Relaxed crystal structures

Sr4GeSe2 (I-42d), relaxed in r2SCAN:
{"group": "I-42d", "cell": {"a": 9.519, "c": 9.641}, "sites": [["Ge", "4a", 0, 0, 0], ["Se", "8d", 0.4011, 0.25, 0.125], ["Sr", "16e", 0.0565, 0.3141, 0.9458]]}

NaLa3GeSe3 (I4132), relaxed in r2SCAN:
{"group": "I4_132", "cell": {"a": 12.348}, "sites": [["Ge", "8a", 0.125, 0.125, 0.125], ["Na", "8b", 0.875, 0.875, 0.875], ["La", "24g", 0.125, 0.1238, 0.3738], ["Se", "24h", 0.125, 0.3734, 0.8766]]}

Li2Sr3GeSe2 (P-3m1), relaxed in r2SCAN:
{"group": "P-3m1", "cell": {"a": 4.496, "c": 12.079}, "sites": [["Ge", "1a", 0, 0, 0], ["Sr", "1b", 0, 0, 0.5], ["Sr", "2d", "1/3", "2/3", 0.2056], ["Se", "2d", "1/3", "2/3", 0.6486], ["Li", "2d", "1/3", "2/3", 0.9609]]}

Ba3Ge2Se2 (P2/c), relaxed in r2SCAN:
{"group": "P2/c", "cell": {"a": 13.312, "b": 9.485, "c": 8.21, "beta": 95.99}, "sites": [["Ba", "4g", 0.2083, 0.8891, 0.5254], ["Ba", "4g", 0.2144, 0.3894, 0.5521], ["Ba", "2f", 0.5, 0.8776, 0.25], ["Ba", "2f", 0.5, 0.3769, 0.25], ["Se", "4g", 0.3492, 0.8661, 0.8876], ["Se", "4g", 0.3628, 0.3699, 0.8954], ["Ge", "4g", 0.0569, 0.6433, 0.3764], ["Ge", "4g", 0.0637, 0.8498, 0.1541]]}

KBa3GeSe3 (I-43m), relaxed in r2SCAN:
{"group": "I-43m", "cell": {"a": 13.248}, "sites": [["Ge", "8c", 0.0691, 0.0691, 0.0691], ["K", "8c", 0.8483, 0.8483, 0.8483], ["Ba", "24g", 0.1178, 0.1178, 0.3704], ["Se", "24g", 0.1318, 0.1318, 0.6098]]}

NaSr3GeSe3 (I-43m), relaxed in r2SCANh:
{"group": "I-43m", "cell": {"a": 12.402}, "sites": [["Ge", "8c", 0.0735, 0.0735, 0.0735], ["Na", "8c", 0.8496, 0.8496, 0.8496], ["Sr", "24g", 0.1189, 0.1189, 0.3714], ["Se", "24g", 0.1311, 0.1311, 0.6178]]}

KSr3GeSe3 (P-42m), no spin, relaxed in r2SCAN:
{"group": "P-42m", "cell": {"a": 6.283, "c": 25.586}, "sites": [["Ge", "4n", 0.1442, 0.1442, 0.0357], ["K", "4n", 0.3165, 0.3165, 0.9285], ["Sr", "4n", 0.2387, 0.2387, 0.1941], ["Se", "4n", 0.2468, 0.2468, 0.3159], ["Sr", "4n", 0.2495, 0.2495, 0.4386], ["Se", "4n", 0.2507, 0.2507, 0.5612], ["Sr", "4n", 0.2527, 0.2527, 0.6837], ["Se", "4n", 0.2595, 0.2595, 0.8051]]}

Li4Mg2GeSe2 (I-4m2), relaxed in r2SCANh:
{"group": "I-4m2", "cell": {"a": 4.381, "c": 18.324}, "sites": [["Ge", "2a", 0, 0, 0], ["Se", "4e", 0, 0, 0.3292], ["Mg", "4f", 0, 0.5, 0.0752], ["Li", "4f", 0, 0.5, 0.9172], ["Li", "2c", 0, 0.5, 0.25], ["Li", "2d", 0, 0.5, 0.75]]}

Li4Mg2GeSe2 (P-3m1), relaxed in r2SCANh:
{"group": "P-3m1", "cell": {"a": 4.362, "c": 10.588}, "sites": [["Ge", "1a", 0, 0, 0], ["Se", "2d", "1/3", "2/3", 0.3404], ["Mg", "2d", "1/3", "2/3", 0.084], ["Li", "2c", 0, 0, 0.2539], ["Li", "2d", "1/3", "2/3", 0.5848]]}

Na4Ca2GeSe2 (P-3m1), relaxed in r2SCAN:
{"group": "P-3m1", "cell": {"a": 4.918, "c": 11.939}, "sites": [["Ge", "1a", 0, 0, 0], ["Se", "2d", "1/3", "2/3", 0.3405], ["Ca", "2d", "1/3", "2/3", 0.0901], ["Na", "2c", 0, 0, 0.2581], ["Na", "2d", "1/3", "2/3", 0.5849]]}

NaSr4GeSe4 (P-4), no spin, relaxed in r2SCAN:
{"group": "P-4", "cell": {"a": 13.892, "c": 6.245}, "sites": [["Ge", "4h", 0.0888, 0.0296, 0.1453], ["Na", "4h", 0.1699, 0.0566, 0.6882], ["Sr", "4h", 0.3465, 0.947, 0.2302], ["Se", "4h", 0.3499, 0.9501, 0.7301], ["Sr", "4h", 0.2484, 0.7555, 0.7657], ["Se", "4h", 0.25, 0.7495, 0.2658], ["Sr", "4h", 0.551, 0.8511, 0.736], ["Se", "4h", 0.5537, 0.8526, 0.2361], ["Sr", "4h", 0.45, 0.6504, 0.2511], ["Se", "4h", 0.448, 0.6512, 0.7515]]}

NaSr4GeSe4 (P-4), relaxed in r2SCAN:
{"group": "P-4", "cell": {"a": 13.891, "c": 6.244}, "sites": [["Ge", "4h", 0.0888, 0.0296, 0.1452], ["Na", "4h", 0.1698, 0.0566, 0.6868], ["Sr", "4h", 0.3465, 0.947, 0.2303], ["Se", "4h", 0.3499, 0.9501, 0.7301], ["Sr", "4h", 0.2484, 0.7554, 0.7657], ["Se", "4h", 0.25, 0.7496, 0.2659], ["Sr", "4h", 0.551, 0.8511, 0.736], ["Se", "4h", 0.5537, 0.8526, 0.236], ["Sr", "4h", 0.45, 0.6503, 0.2511], ["Se", "4h", 0.448, 0.6512, 0.7516]]}

NaSr4GeSe4 (P-4), relaxed in r2SCANh:
{"group": "P-4", "cell": {"a": 13.882, "c": 6.24}, "sites": [["Ge", "4h", 0.0885, 0.0295, 0.1449], ["Na", "4h", 0.17, 0.0567, 0.6877], ["Sr", "4h", 0.3464, 0.947, 0.2302], ["Se", "4h", 0.3499, 0.9502, 0.73], ["Sr", "4h", 0.2484, 0.7555, 0.7658], ["Se", "4h", 0.25, 0.7496, 0.2659], ["Sr", "4h", 0.5509, 0.851, 0.736], ["Se", "4h", 0.5538, 0.8526, 0.236], ["Sr", "4h", 0.4501, 0.6504, 0.2511], ["Se", "4h", 0.448, 0.6512, 0.7516]]}
